Relaxed point defects in Al2AgGaS5 (P21)

Each is one defect in a periodic cell, named by the atoms that it adds and removes. Nearby atoms may have rearranged, and its site needn't be the most stable one. Unless it was free, the lattice is the bulk crystal's, which may come from another functional.

P in place of one S atom (Ag8Al16Ga8PS39, charge -1), loosely relaxed in r2SCAN:
72
Lattice="-3.3464 6.2138 9.3309 3.3464 6.2138 -9.3309 -13.369 0 0.0114" pbc="T T T"
Ag 0.98 6.315 -7.651
Ag -5.673 6.323 -7.623
S -8.024 5.376 -7.491
S -1.34 5.356 -7.507
Al -2.188 6.195 -5.679
Al -8.853 6.19 -5.641
S -9.002 8.48 -5.457
S -2.274 8.483 -5.529
S -11.034 5.409 -5.442
S -4.332 5.39 -5.43
S -7.709 5.357 -3.852
S 0.998 8.515 -3.878
S -1.036 5.375 -3.85
P -5.623 8.567 -3.784
Al -7.823 3.088 -3.67
Al -1.152 3.083 -3.67
Al -1.19 9.269 -3.68
Ga 1.126 6.176 -3.593
Ga -5.539 6.284 -3.567
Al -7.808 9.289 -3.635
S -1.971 2.249 -1.832
S -8.659 2.254 -1.837
S -4.419 5.642 -1.761
S -11.101 5.712 -1.764
S -8.725 8.491 -1.805
S -2.011 8.48 -1.822
Ag -4.409 9.4 -1.795
Ag -4.325 3.148 -1.691
Ag -10.986 3.199 -1.667
Ag -11.043 9.434 -1.66
S -7.736 5.391 -0.252
S -1.059 5.387 -0.251
S -7.735 11.589 -0.234
S -1.049 11.603 -0.242
Al -12.405 0.067 0.033
Al -5.72 0.052 0.011
Al -7.631 3.17 -0.021
Al -0.957 3.167 -0.017
Al -12.412 6.269 0.03
Al -5.708 6.263 0.003
Al -7.637 9.363 -0.017
Al -0.964 9.379 -0.026
S -12.308 2.288 0.261
S -5.622 2.27 0.257
S -12.321 8.489 0.272
S -5.615 8.485 0.254
S -8.939 2.617 1.744
Ag -9.039 6.3 1.682
Ag -2.365 6.312 1.68
S -2.28 2.612 1.767
S -11.38 5.363 1.841
S -4.688 5.361 1.832
S -8.944 8.815 1.784
S -2.268 8.824 1.776
Ga -14.499 3.046 3.6
Ga -14.489 9.281 3.602
Ga -7.8 9.289 3.599
Ga -7.883 3.009 3.65
Al -12.212 6.184 3.682
Al -5.546 6.182 3.66
S -12.326 8.482 3.843
S -5.629 8.478 3.843
S -14.387 5.398 3.889
S -7.698 5.415 3.862
S -9.013 8.497 5.443
S -2.33 8.513 5.449
S -11.095 5.402 5.512
S -4.399 5.362 5.484
Ga -8.898 6.142 5.729
Ga -2.237 6.164 5.73
S -14.452 5.728 7.559
S -7.744 5.734 7.56

P in place of one S atom (Ag8Al16Ga8PS39, charge +1), loosely relaxed in r2SCAN:
72
Lattice="-3.3464 6.2138 9.3309 3.3464 6.2138 -9.3309 -13.369 0 0.0114" pbc="T T T"
Al -2.528 6.167 -9.231
Ag -5.847 6.216 -7.713
Ag 0.971 6.298 -7.667
S -8.099 5.31 -7.496
S -1.378 5.374 -7.464
Al -8.888 6.223 -5.677
Al -2.16 6.191 -5.593
S -8.973 8.511 -5.514
S -11.043 5.415 -5.442
S -4.325 5.402 -5.418
S -2.173 8.477 -5.387
S -7.728 5.408 -3.871
S -5.652 8.558 -3.901
Al -7.835 3.12 -3.818
S -1.02 5.361 -3.789
S 1.073 8.519 -3.825
Al -7.839 9.31 -3.674
Al -1.113 3.066 -3.647
Ga -5.565 6.218 -3.612
Ga 1.149 6.172 -3.577
Al -1.089 9.301 -3.575
S -8.734 2.294 -2.006
Ag -4.083 3.342 -2.023
S -8.683 8.436 -1.867
S -1.937 2.202 -1.804
S -4.468 5.734 -1.756
S -2.027 8.478 -1.792
Ag -11.108 3.211 -1.686
S -11.081 5.707 -1.749
Ag -10.981 9.435 -1.623
Ag -4.299 9.568 -1.647
Al -7.887 3.441 -0.329
S -7.819 5.606 -0.305
S -7.843 11.518 -0.32
S -1.077 11.586 -0.259
S -1.063 5.37 -0.229
Al -12.432 0.041 0.011
Al -0.934 3.158 0.024
Al -12.408 6.252 0.029
Al -5.733 6.326 0.048
Al -7.672 9.317 -0.036
Al -0.968 9.366 0.007
S -5.614 8.54 0.248
S -12.286 2.258 0.288
S -12.318 8.472 0.256
S -6.18 2.202 0.629
P -8.184 2.191 1.579
Ag -2.408 6.306 1.674
S -2.286 2.594 1.781
S -11.359 5.3 1.828
S -4.747 5.331 1.827
Ag -9.067 6.292 1.79
S -8.947 8.807 1.801
S -2.298 8.82 1.783
Ga -14.511 3.068 3.611
Ga -7.668 3.09 3.628
Al -12.209 6.174 3.641
Ga -14.493 9.284 3.586
Ga -7.759 9.285 3.586
Al -5.518 6.184 3.687
S -12.314 8.479 3.73
S -14.383 5.411 3.873
S -7.696 5.42 3.947
S -5.601 8.48 3.851
S -2.303 8.503 5.446
S -11.096 5.397 5.499
S -4.37 5.383 5.508
S -9.009 8.549 5.45
Ga -2.199 6.164 5.737
Ga -8.946 6.204 5.78
S -14.432 5.723 7.573
S -7.825 5.895 7.655

P in place of one S atom (Ag8Al16Ga8PS39, charge +3), loosely relaxed in r2SCAN:
72
Lattice="-3.3464 6.2138 9.3309 3.3464 6.2138 -9.3309 -13.369 0 0.0114" pbc="T T T"
Al -8.687 6.253 -9.22
Ag -5.692 5.594 -7.75
Ag 0.983 6.203 -7.659
S -1.355 5.351 -7.49
S -8.053 5.271 -7.282
Al -2.172 6.253 -5.665
Al -8.93 6.25 -5.491
S -2.446 8.513 -5.495
S -4.315 5.418 -5.375
S -11.068 5.456 -5.39
S -9.035 8.528 -5.439
S 0.908 8.539 -3.884
Al -7.773 3.092 -3.843
S -1.086 5.42 -3.814
S -5.732 8.504 -3.844
Al -1.119 3.129 -3.69
S -7.75 5.385 -3.739
Al -1.275 9.338 -3.665
Ga 1.076 6.208 -3.56
Al -7.885 9.303 -3.62
Ga -5.582 6.176 -3.544
S -8.62 2.128 -2.091
S -1.886 2.283 -1.787
S -8.734 8.434 -1.806
S -2.053 8.633 -1.754
Ag -4.306 3.116 -1.685
Ag -10.849 3.252 -1.675
S -4.473 5.635 -1.724
S -11.167 5.707 -1.719
Ag -11.056 9.432 -1.739
Ag -4.446 9.45 -1.585
S -7.632 11.577 -0.36
Al -7.658 2.986 -0.289
S -1.157 5.681 -0.24
S -0.782 11.812 -0.163
S -7.85 5.204 -0.089
Al -7.585 9.316 -0.091
Al -5.601 0.066 -0.003
Al -1.541 3.579 -0.044
Al -0.904 9.536 -0.008
Al -5.79 6.123 0.07
Al -12.41 6.361 0.071
S -12.283 8.578 0.247
S -5.65 2.277 0.293
S -5.652 8.358 0.299
S -11.141 2.227 0.675
P -9.167 1.888 1.326
Ag -9.097 6.511 1.661
Ag -2.508 6.516 1.735
S -2.167 2.533 1.783
S -2.256 8.995 1.776
S -8.936 9.071 1.771
S -4.68 5.289 1.86
S -11.376 5.418 1.854
Ga -8.097 2.898 3.444
Ga -14.487 9.319 3.637
Ga -7.696 9.314 3.639
Ga -14.545 3.15 3.674
S -7.797 5.353 3.746
Al -5.58 6.126 3.665
Al -12.257 6.21 3.698
S -12.313 8.509 3.72
S -5.584 8.454 3.83
S -14.445 5.464 3.874
S -8.957 8.496 5.402
S -11.098 5.377 5.502
S -4.449 5.421 5.536
S -2.299 8.547 5.517
Ga -8.909 6.125 5.651
Ga -2.263 6.189 5.763
S -14.325 5.733 7.512
S -7.726 5.733 7.488

P in place of one S atom (Ag8Al16Ga8PS39, charge +2, atomic moments summing to 0.7 μB), relaxed in r2SCAN:
72
Lattice="-3.3464 6.2138 9.3309 3.3464 6.2138 -9.3309 -13.369 0 0.0114" pbc="T T T"
Al -2.505 6.181 -9.231
Ag -5.832 6.223 -7.686
Ag 0.951 6.275 -7.671
S -8.087 5.335 -7.495
S -1.392 5.38 -7.457
Al -8.906 6.218 -5.66
Al -2.156 6.191 -5.568
S -8.967 8.507 -5.517
S -11.053 5.407 -5.447
S -4.331 5.424 -5.411
S -2.166 8.478 -5.389
S -7.741 5.4 -3.861
S -5.661 8.546 -3.881
Al -7.83 3.108 -3.843
S -1.018 5.354 -3.778
S 1.068 8.519 -3.834
Al -1.112 3.057 -3.652
Al -7.849 9.314 -3.68
Ga -5.581 6.209 -3.594
Ga 1.15 6.175 -3.578
Al -1.088 9.306 -3.567
S -8.741 2.265 -2.035
Ag -4.056 3.359 -2.032
S -8.681 8.448 -1.861
S -1.932 2.191 -1.806
S -11.068 5.711 -1.755
S -2.037 8.48 -1.789
Ag -11.112 3.216 -1.694
S -4.478 5.738 -1.741
Ag -10.987 9.423 -1.643
Ag -4.304 9.564 -1.631
Al -7.862 3.419 -0.401
S -7.833 5.578 -0.25
S -7.856 11.568 -0.29
S -1.076 11.586 -0.251
S -1.052 5.366 -0.226
Al -12.43 0.049 -0.008
Al -0.923 3.151 0.016
Al -12.396 6.249 0.025
Al -7.684 9.328 -0.03
Al -0.971 9.36 0.008
Al -5.736 6.33 0.064
S -12.314 8.475 0.246
S -12.269 2.258 0.289
S -5.632 8.549 0.261
S -6.165 2.23 0.654
P -8.15 2.198 1.562
Ag -2.397 6.316 1.663
S -2.277 2.572 1.767
S -11.345 5.302 1.825
S -4.729 5.335 1.824
Ag -9.083 6.358 1.809
S -2.307 8.826 1.778
S -8.97 8.862 1.806
Ga -14.511 3.059 3.604
Al -12.22 6.17 3.634
Ga -14.495 9.275 3.583
Ga -7.759 9.292 3.594
Ga -7.665 3.055 3.681
Al -5.511 6.178 3.687
S -12.312 8.476 3.711
S -5.608 8.478 3.844
S -14.389 5.399 3.858
S -7.694 5.396 3.921
S -2.3 8.5 5.443
S -11.107 5.401 5.503
S -4.371 5.385 5.516
S -9.001 8.535 5.453
Ga -2.197 6.162 5.722
Ga -8.949 6.188 5.754
S -14.436 5.71 7.564
S -7.841 5.884 7.646

P in place of one S atom (Ag8Al16Ga8PS39, atomic moments summing to 0.7 μB), loosely relaxed in r2SCAN:
72
Lattice="-3.3464 6.2138 9.3309 3.3464 6.2138 -9.3309 -13.369 0 0.0114" pbc="T T T"
Ag 0.974 6.312 -7.652
Ag -5.686 6.315 -7.606
S -1.346 5.337 -7.514
S -8.028 5.368 -7.491
Al -2.175 6.198 -5.684
Al -8.848 6.194 -5.643
S -8.969 8.491 -5.453
S -2.244 8.494 -5.537
S -11.027 5.414 -5.448
S -4.328 5.404 -5.424
S -1.035 5.384 -3.853
S 1.021 8.513 -3.88
S -7.705 5.375 -3.837
P -5.623 8.563 -3.759
Al -7.837 3.097 -3.656
Al -1.132 3.091 -3.68
Al -1.149 9.286 -3.693
Ga 1.135 6.169 -3.595
Al -7.845 9.319 -3.604
Ga -5.524 6.238 -3.539
S -8.671 2.243 -1.826
S -1.946 2.233 -1.849
S -11.097 5.715 -1.762
S -8.763 8.487 -1.795
S -2.004 8.477 -1.845
Ag -4.368 9.401 -1.792
Ag -4.297 3.083 -1.689
Ag -10.992 3.204 -1.661
S -4.403 5.597 -1.741
Ag -11.074 9.447 -1.658
S -7.759 5.363 -0.252
S -1.064 5.382 -0.263
S -7.75 11.599 -0.236
S -1.06 11.604 -0.249
Al -5.733 0.049 0.022
Al -12.41 0.066 0.034
Al -7.654 3.143 0
Al -0.946 3.164 -0.025
Al -5.723 6.192 0
Al -12.417 6.262 0.026
Al -7.687 9.38 -0.021
Al -0.97 9.384 -0.015
S -5.647 8.449 0.114
S -12.3 2.287 0.272
S -5.628 2.267 0.261
S -12.332 8.486 0.269
Ag -9.052 6.297 1.674
Ag -2.354 6.314 1.672
S -8.941 2.609 1.807
S -2.258 2.606 1.771
S -11.385 5.359 1.84
S -4.688 5.376 1.842
S -8.927 8.805 1.796
S -2.283 8.825 1.773
Ga -14.479 3.063 3.602
Ga -14.49 9.287 3.595
Ga -7.79 9.299 3.614
Ga -7.82 3.039 3.669
Al -12.224 6.202 3.669
Al -5.546 6.198 3.674
S -12.322 8.501 3.841
S -5.616 8.498 3.82
S -14.392 5.413 3.883
S -7.703 5.425 3.856
S -2.315 8.518 5.449
S -11.112 5.418 5.512
S -4.398 5.377 5.489
S -9.018 8.512 5.45
Ga -8.929 6.171 5.697
Ga -2.228 6.173 5.738
S -7.78 5.726 7.533
S -14.445 5.733 7.567
